Relaxed surfaces of ZnAl2O4 (Fd-3m)

Miller indices refer to the conventional cell with roughly a = 8.1 Å. A slab's termination, or an adsorbate's site, needn't be the most stable one. Unless it was free, the lattice is the bulk crystal's, which may come from another functional.

A (100) slab (24 Al, 48 O and 12 Zn atoms), relaxed in r2SCAN:
84
Lattice="8.0788 0 0 0 8.0788 0 0 0 26.0581" pbc="T T F"
Zn 1.01 7.069 7.497
O 7.882 0.197 7.922
O 1.811 2.137 7.857
O 0.209 3.922 7.857
O 2.217 5.862 7.922
O 5.942 6.268 7.857
O 4.156 7.87 7.857
Al 5.945 0.018 8.106
O 6.21 1.869 8.106
Al 8.06 2.133 8.106
Al 2.038 3.926 8.106
O 3.888 4.19 8.106
Al 4.153 6.041 8.106
Zn 3.064 1.044 8.808
Zn 7.034 5.015 8.808
O 6.197 0.108 9.946
O 7.97 1.881 9.946
O 2.129 4.178 9.946
O 3.901 5.951 9.946
Al 6.035 2.044 9.955
Al 4.064 4.015 9.955
Al 8.065 0.014 10.078
O 4.138 2.118 10.097
O 5.96 3.941 10.097
Al 2.033 6.046 10.078
O 0.125 6.185 10.062
O 1.894 7.953 10.062
Zn 1.01 3.03 11.04
Zn 5.049 7.069 11.044
O 5.939 2.138 11.892
O 4.159 3.921 11.892
O 1.898 6.182 11.932
O 0.122 7.956 11.932
Al 2.031 0.009 12.018
Al 4.039 2.017 11.998
Al 6.06 4.042 11.998
Al 8.068 6.051 12.018
O 3.92 0.113 12.141
O 2.136 1.897 12.131
O 7.963 4.162 12.131
O 6.179 5.946 12.141
Zn 7.038 1.01 13.029
Zn 3.061 5.049 13.029
O 2.136 0.123 13.927
O 3.92 1.907 13.917
O 6.179 4.152 13.917
O 7.963 5.936 13.927
Al 2.031 2.011 14.04
Al 8.068 4.048 14.04
Al 4.039 0.003 14.06
O 0.122 2.143 14.126
O 1.898 3.916 14.126
Al 6.06 6.056 14.06
O 4.159 6.178 14.166
O 5.939 7.96 14.166
Zn 5.049 3.03 15.014
Zn 1.01 7.069 15.018
Al 8.065 2.006 15.98
O 1.894 2.145 15.996
O 0.125 3.914 15.996
Al 2.033 4.053 15.98
O 5.96 6.157 15.961
O 4.138 7.981 15.961
O 7.97 0.139 16.112
O 6.197 1.911 16.112
O 3.901 4.148 16.112
O 2.129 5.92 16.112
Al 4.064 6.083 16.104
Al 6.035 8.054 16.104
Zn 3.064 0.976 17.25
Zn 7.034 5.083 17.25
O 6.21 0.151 17.952
Al 5.945 2.001 17.952
Al 4.153 4.058 17.952
O 3.888 5.908 17.952
Al 2.038 6.173 17.952
Al 8.06 7.965 17.952
O 7.882 1.822 18.137
O 2.217 4.237 18.137
O 4.156 2.228 18.202
O 5.942 3.831 18.202
O 0.209 6.176 18.201
O 1.811 7.962 18.201
Zn 1.01 3.03 18.561

A (100) slab (12 Al, 24 O and 6 Zn atoms), relaxed in r2SCAN with the first 14 atoms held:
42
Lattice="5.7125 0 0 0 5.7125 0 0 0 25.1625" pbc="T T F"
O 1.428 1.59 11.009
O 1.428 4.123 11.009
Al 0 2.856 11.124
Al 2.856 2.856 11.124
O 4.284 1.59 11.238
O 4.284 4.123 11.238
Zn 1.428 0 12.133
O 3.018 2.856 13.029
O 5.551 2.856 13.029
Al 4.284 1.428 13.143
Al 4.284 4.284 13.143
O 3.018 0 13.257
O 5.551 0 13.257
Zn 1.428 2.856 14.153
O 4.284 1.182 6.994
O 4.284 4.53 6.994
Al 2.906 0 7.213
Al 5.663 0 7.213
O 1.428 1.18 7.191
O 1.428 4.532 7.191
Zn 4.284 2.856 7.883
O 0.178 0 9.074
O 2.679 0 9.074
Al 1.428 1.453 9.058
Al 1.428 4.26 9.058
O 0.145 2.856 9.217
O 2.711 2.856 9.217
Zn 4.284 0 10.086
Al 2.867 0 15.114
Al 5.702 0 15.114
O 4.284 1.261 15.115
O 4.284 4.451 15.115
O 1.428 1.243 15.272
O 1.428 4.47 15.272
Zn 4.284 2.856 16.305
Al 1.428 1.512 17.081
Al 1.428 4.201 17.081
O 0.224 0 17.192
O 2.632 0 17.192
O 0.218 2.856 17.339
O 2.639 2.856 17.339
Zn 4.284 0 18.106

A (311) slab (20 Al, 40 O and 10 Zn atoms), relaxed in r2SCAN with the first 26 atoms held:
70
Lattice="5.7125 0 0 -2.8563 9.4732 0 0 0 26.1192" pbc="T T F"
O 0.162 3.396 10.83
O 2.695 3.396 10.83
Al 1.428 4.737 11.336
O 0.162 6.077 11.842
O 2.695 6.077 11.842
O 1.428 1.487 11.911
O 4.284 1.389 12.117
Zn -1.428 9.043 12.249
Al 0 2.584 12.554
Al 2.856 2.584 12.554
Al 1.428 7.32 12.554
Zn -1.428 5.598 12.858
O 1.428 3.778 12.991
O 4.284 3.681 13.197
O 0.162 8.563 13.266
O 2.695 8.563 13.266
Al 4.284 0.431 13.772
O -0.162 1.771 14.278
O 3.018 1.771 14.278
O 1.428 6.654 14.346
O -1.428 6.556 14.553
Zn 1.428 4.737 14.685
Al 4.284 3.014 14.99
Al 0 7.751 14.99
Al 2.856 7.751 14.99
Zn 1.428 1.292 15.294
O 3.111 5.544 6.815
O 4.273 0.672 7.031
O 1.407 0.603 7.279
Zn 1.367 8.359 7.504
Al 2.889 1.624 7.776
Al -0.059 1.652 7.782
Al -1.655 6.51 7.827
Zn 2.005 4.634 7.987
O 4.262 2.825 8.086
O -0.233 7.584 8.193
O 1.44 2.849 8.265
O 2.941 7.79 8.431
Al -1.463 9.086 8.88
O 0.156 0.921 9.471
O 2.687 0.865 9.452
O -1.459 5.765 9.474
O 1.437 5.675 9.627
Zn 4.306 3.781 9.771
Al -0.005 6.831 10.13
Al 1.426 2.157 10.167
Al 2.835 6.897 10.186
Zn 4.278 0.421 10.501
O -1.401 8.064 10.49
O 1.402 7.968 10.71
O 1.448 8.941 15.409
O -1.425 8.841 15.547
O -0.163 4.269 15.601
O 3.04 4.278 15.601
Al -1.476 5.536 16.253
O -0.184 6.899 16.695
O 4.344 2.33 16.779
O 3.027 6.975 16.754
O 1.352 2.208 17.003
Zn 4.479 0.429 17.299
Al 0.051 3.533 17.286
Al -1.371 8.241 17.319
Zn 1.418 6.268 17.536
Al 2.93 3.423 17.79
O -1.371 4.596 17.839
O 1.431 4.485 17.974
O -0.015 9.188 17.993
O -2.448 9.404 18.2
Al 1.799 1.086 18.411
O 2.741 2.303 19.139
